Relaxed structures: F-43m LiAlSi(110) on Cmm2 V2MoO8(010)

3 cells of LiAlSi(110) on 5 of V2MoO8(010), with [1-10] along [001]; the film is strained by +3.1% and −4.3% in the plane and +0.1% along its normal. The learned potential PET-MAD placed the film on the substrate, for up to three pairs of terminations. DFT then relaxed up to 6 Å on each side of the interface, with the rest of the substrate held and the rest of the film rigid, and the same atoms of each slab alone.

The interface (33 Al, 33 Li, 15 Mo, 120 O, 33 Si and 30 V atoms), relaxed in r2SCAN+rVV10:
264
Lattice="0 3.9991 0 -18.2709 0 0 0 0 64" pbc="T T F"
O -16.567 3.449 6.866
O -12.913 3.449 6.866
O -9.259 3.449 6.866
O -5.605 3.449 6.866
O -1.95 3.449 6.866
O -14.683 1.367 7.034
O -11.029 1.367 7.034
O -7.374 1.367 7.034
O -3.72 1.367 7.034
O -0.066 1.367 7.034
V -18.203 3.779 7.271
V -14.549 3.779 7.271
V -10.895 3.779 7.271
V -7.241 3.779 7.271
V -3.586 3.779 7.271
O -14.618 3.598 9.005
O -10.964 3.598 9.005
O -7.31 3.598 9.005
O -3.655 3.598 9.005
O -0.001 3.598 9.005
O -14.703 1.61 10.877
O -11.049 1.61 10.877
O -7.394 1.61 10.877
O -3.74 1.61 10.877
O -0.086 1.61 10.877
O -16.499 3.528 10.883
O -12.845 3.528 10.883
O -9.191 3.528 10.883
O -5.537 3.528 10.883
O -1.883 3.528 10.883
Mo -14.746 3.913 10.875
Mo -11.092 3.913 10.875
Mo -7.438 3.913 10.875
Mo -3.784 3.913 10.875
Mo -0.13 3.913 10.875
O -14.617 3.604 12.742
O -10.963 3.604 12.742
O -7.308 3.604 12.742
O -3.654 3.604 12.742
O 0 3.604 12.742
O -14.617 1.577 14.466
O -10.963 1.577 14.466
O -7.308 1.577 14.466
O -3.654 1.577 14.466
O 0 1.577 14.466
V -14.617 3.973 14.474
V -10.963 3.973 14.474
V -7.308 3.973 14.474
V -3.654 3.973 14.474
V 0 3.973 14.474
O -16.444 3.65 14.876
O -12.79 3.65 14.876
O -9.136 3.65 14.876
O -5.481 3.65 14.876
O -1.827 3.65 14.876
O -14.617 3.65 16.453
O -10.963 3.65 16.453
O -7.308 3.65 16.453
O -3.654 3.65 16.453
O 0 3.65 16.453
O -16.444 1.577 16.863
O -12.79 1.577 16.863
O -9.136 1.577 16.863
O -5.481 1.577 16.863
O -1.827 1.577 16.863
V -16.444 3.973 16.855
V -12.79 3.973 16.855
V -9.136 3.973 16.855
V -5.481 3.973 16.855
V -1.827 3.973 16.855
O -16.444 3.604 18.588
O -12.79 3.604 18.588
O -9.136 3.604 18.588
O -5.481 3.604 18.588
O -1.827 3.604 18.588
O -16.444 1.603 20.464
O -12.79 1.603 20.464
O -9.136 1.603 20.464
O -5.481 1.603 20.464
O -1.827 1.603 20.464
O -14.617 3.535 20.464
O -10.963 3.535 20.464
O -7.308 3.535 20.464
O -3.654 3.535 20.464
O 0 3.535 20.464
Mo -16.444 3.897 20.464
Mo -12.79 3.897 20.464
Mo -9.136 3.897 20.464
Mo -5.481 3.897 20.464
Mo -1.827 3.897 20.464
O -16.444 3.604 22.341
O -12.79 3.604 22.341
O -9.136 3.604 22.341
O -5.481 3.604 22.341
O -1.827 3.604 22.341
O -16.444 1.577 24.065
O -12.79 1.577 24.065
O -9.136 1.577 24.065
O -5.481 1.577 24.065
O -1.827 1.577 24.065
V -16.444 3.973 24.073
V -12.79 3.973 24.073
V -9.136 3.973 24.073
V -5.481 3.973 24.073
V -1.827 3.973 24.073
O -14.617 3.65 24.475
O -10.963 3.65 24.475
O -7.308 3.65 24.475
O -3.654 3.65 24.475
O 0 3.65 24.475
O -16.444 3.65 26.052
O -12.79 3.65 26.052
O -9.136 3.65 26.052
O -5.481 3.65 26.052
O -1.827 3.65 26.052
O -14.617 1.577 26.462
O -10.963 1.577 26.462
O -7.308 1.577 26.462
O -3.654 1.577 26.462
O 0 1.577 26.462
V -14.617 3.973 26.454
V -10.963 3.973 26.454
V -7.308 3.973 26.454
V -3.654 3.973 26.454
V 0 3.973 26.454
O -14.617 3.604 28.187
O -10.963 3.604 28.187
O -7.308 3.604 28.187
O -3.654 3.604 28.187
O 0 3.604 28.187
Mo -18.269 3.797 30.015
Mo -14.615 3.769 30.019
Mo -10.957 3.768 30.009
Mo -7.3 3.786 29.997
Mo -3.645 3.773 30.011
O -18.262 1.502 30.128
O -7.302 1.493 30.146
O -16.433 3.406 30.138
O -12.786 3.381 30.147
O -9.134 3.4 30.122
O -5.467 3.398 30.131
O -1.832 3.398 30.105
O -14.604 1.476 30.216
O -10.961 1.476 30.201
O -3.653 1.478 30.216
O -0.066 3.515 32.039
O -7.271 3.489 32.05
O -10.977 3.507 32.196
O -14.621 3.534 32.265
O -3.583 3.507 32.262
V -7.213 3.488 33.658
V -0.068 3.781 33.66
O -0.102 1.447 33.846
V -10.828 3.504 33.802
V -14.818 3.527 33.88
V -3.663 3.484 33.871
O -7.419 1.491 33.962
Li -12.709 1.517 34.08
O -10.701 1.502 34.235
O -5.494 3.489 34.228
O -16.652 3.516 34.321
O -14.793 1.523 34.395
O -3.669 1.486 34.514
O -1.722 3.446 34.468
O -12.741 3.516 34.485
O -9.014 3.498 34.489
Li -16.728 1.587 34.621
Li -5.581 1.49 34.658
Al -8.983 1.498 34.849
Al -3.082 1.486 36.245
Si -13.179 3.518 36.2
Si -1.673 3.483 36.212
Al -14.595 1.518 36.252
Si -8.136 1.518 37.113
Si -16.565 1.513 37.914
Al -18.087 3.51 37.895
Si -4.822 1.508 38.007
Li -15.1 3.514 38.115
Al -6.422 3.512 38.082
Si -10.285 1.521 38.207
Al -11.756 3.521 38.159
Li -3.3 3.503 38.172
Li -8.993 3.52 38.503
Li -18.05 1.518 40.105
Al -15.062 1.52 40.124
Al -2.963 1.515 40.117
Si -13.507 3.52 40.132
Si -1.403 3.516 40.054
Li -11.905 1.522 40.221
Li -5.916 1.521 40.252
Al -8.954 1.522 40.374
Si -7.462 3.521 40.368
Si -16.59 1.524 42.307
Si -10.5 1.524 42.307
Si -4.409 1.524 42.307
Al -18.126 3.524 42.308
Li -15.028 3.524 42.308
Al -12.036 3.524 42.308
Li -8.938 3.524 42.308
Al -5.946 3.524 42.308
Li -2.848 3.524 42.308
Li -18.074 1.524 44.399
Al -15.081 1.524 44.399
Li -11.983 1.524 44.399
Al -8.991 1.524 44.399
Li -5.893 1.524 44.399
Al -2.9 1.524 44.399
Si -13.545 3.523 44.398
Si -7.454 3.523 44.398
Si -1.364 3.523 44.398
Si -16.59 1.524 46.49
Si -10.5 1.524 46.49
Si -4.409 1.524 46.49
Al -18.126 3.524 46.49
Li -15.028 3.524 46.49
Al -12.036 3.524 46.49
Li -8.938 3.524 46.49
Al -5.946 3.524 46.49
Li -2.848 3.524 46.49
Li -18.074 1.524 48.581
Al -15.081 1.524 48.581
Li -11.983 1.524 48.581
Al -8.991 1.524 48.581
Li -5.893 1.524 48.581
Al -2.9 1.524 48.581
Si -13.545 3.523 48.581
Si -7.454 3.523 48.581
Si -1.364 3.523 48.581
Si -16.59 1.524 50.672
Si -10.5 1.524 50.672
Si -4.409 1.524 50.672
Al -18.126 3.524 50.672
Li -15.028 3.524 50.673
Al -12.036 3.524 50.672
Li -8.938 3.524 50.673
Al -5.946 3.524 50.672
Li -2.848 3.524 50.673
Si -13.531 3.527 52.734
Si -7.44 3.527 52.734
Si -1.35 3.527 52.734
Li -18.061 1.528 52.755
Al -15.068 1.526 52.757
Li -11.971 1.528 52.755
Al -8.977 1.526 52.757
Li -5.881 1.528 52.755
Al -2.887 1.526 52.757
Li -15.068 3.529 54.761
Li -8.977 3.529 54.761
Li -2.887 3.529 54.761
Si -16.637 1.529 54.856
Si -10.546 1.529 54.856
Si -4.456 1.529 54.856
Al -18.179 3.528 54.89
Al -12.089 3.528 54.89
Al -5.999 3.528 54.89
Al -14.721 1.529 56.474
Al -8.63 1.529 56.474
Al -2.54 1.529 56.474
Si -13.517 3.528 56.976
Si -7.426 3.528 56.976
Si -1.336 3.528 56.976
Li -17.975 1.529 57.218
Li -11.884 1.529 57.218
Li -5.794 1.529 57.218

The strained slab of F-43m LiAlSi(110) alone (33 Al, 33 Li and 33 Si atoms), relaxed in r2SCAN+rVV10:
99
Lattice="0 3.9991 0 -18.2709 0 0 0 0 34.56" pbc="T T F"
Li -17.965 1.533 6.514
Li -11.874 1.533 6.514
Li -5.784 1.533 6.514
Si -13.495 3.532 6.765
Si -7.405 3.532 6.765
Si -1.315 3.532 6.765
Al -14.714 1.533 7.259
Al -8.624 1.533 7.259
Al -2.534 1.533 7.259
Si -16.625 1.532 8.877
Si -10.535 1.532 8.877
Si -4.444 1.532 8.877
Al -18.155 3.532 8.871
Al -12.065 3.532 8.871
Al -5.974 3.532 8.871
Li -15.055 3.532 9.008
Li -8.965 3.532 9.008
Li -2.874 3.532 9.008
Li -18.039 1.532 11.001
Al -15.049 1.532 11.015
Li -11.949 1.532 11.001
Al -8.959 1.531 11.015
Li -5.859 1.532 11.001
Al -2.869 1.531 11.015
Si -13.518 3.531 11.019
Si -7.428 3.531 11.019
Si -1.337 3.531 11.019
Si -16.574 1.53 13.097
Si -10.484 1.53 13.097
Si -4.394 1.53 13.097
Al -18.111 3.53 13.098
Li -15.013 3.53 13.098
Al -12.02 3.53 13.098
Li -8.923 3.53 13.098
Al -5.93 3.53 13.098
Li -2.832 3.53 13.098
Li -18.058 1.53 15.189
Al -15.066 1.53 15.189
Li -11.968 1.53 15.189
Al -8.975 1.53 15.189
Li -5.878 1.53 15.189
Al -2.885 1.53 15.189
Si -13.529 3.529 15.189
Si -7.439 3.529 15.189
Si -1.349 3.529 15.189
Si -16.574 1.53 17.28
Si -10.484 1.53 17.28
Si -4.394 1.53 17.28
Al -18.111 3.53 17.28
Li -15.013 3.53 17.281
Al -12.02 3.53 17.28
Li -8.923 3.53 17.281
Al -5.93 3.53 17.28
Li -2.832 3.53 17.281
Li -18.058 1.53 19.372
Al -15.066 1.53 19.372
Li -11.968 1.53 19.372
Al -8.975 1.53 19.372
Li -5.878 1.53 19.372
Al -2.885 1.53 19.372
Si -13.529 3.529 19.371
Si -7.439 3.529 19.371
Si -1.349 3.529 19.371
Si -16.574 1.53 21.462
Si -10.484 1.53 21.462
Si -4.394 1.53 21.462
Al -18.111 3.53 21.463
Li -15.013 3.53 21.463
Al -12.02 3.53 21.463
Li -8.923 3.53 21.463
Al -5.93 3.53 21.463
Li -2.832 3.53 21.463
Li -18.046 1.534 23.545
Al -15.052 1.532 23.547
Li -11.955 1.534 23.545
Al -8.962 1.532 23.547
Li -5.865 1.534 23.545
Al -2.871 1.532 23.547
Si -13.515 3.533 23.524
Si -7.425 3.533 23.524
Si -1.335 3.533 23.524
Si -16.621 1.535 25.647
Si -10.531 1.535 25.647
Si -4.441 1.535 25.647
Li -15.052 3.535 25.552
Li -8.962 3.535 25.552
Li -2.872 3.535 25.552
Al -18.164 3.534 25.68
Al -12.073 3.534 25.68
Al -5.983 3.534 25.68
Al -14.705 1.535 27.264
Al -8.615 1.535 27.264
Al -2.525 1.535 27.264
Si -13.501 3.534 27.766
Si -7.411 3.534 27.766
Si -1.321 3.534 27.766
Li -17.959 1.535 28.009
Li -11.869 1.535 28.009
Li -5.779 1.535 28.009
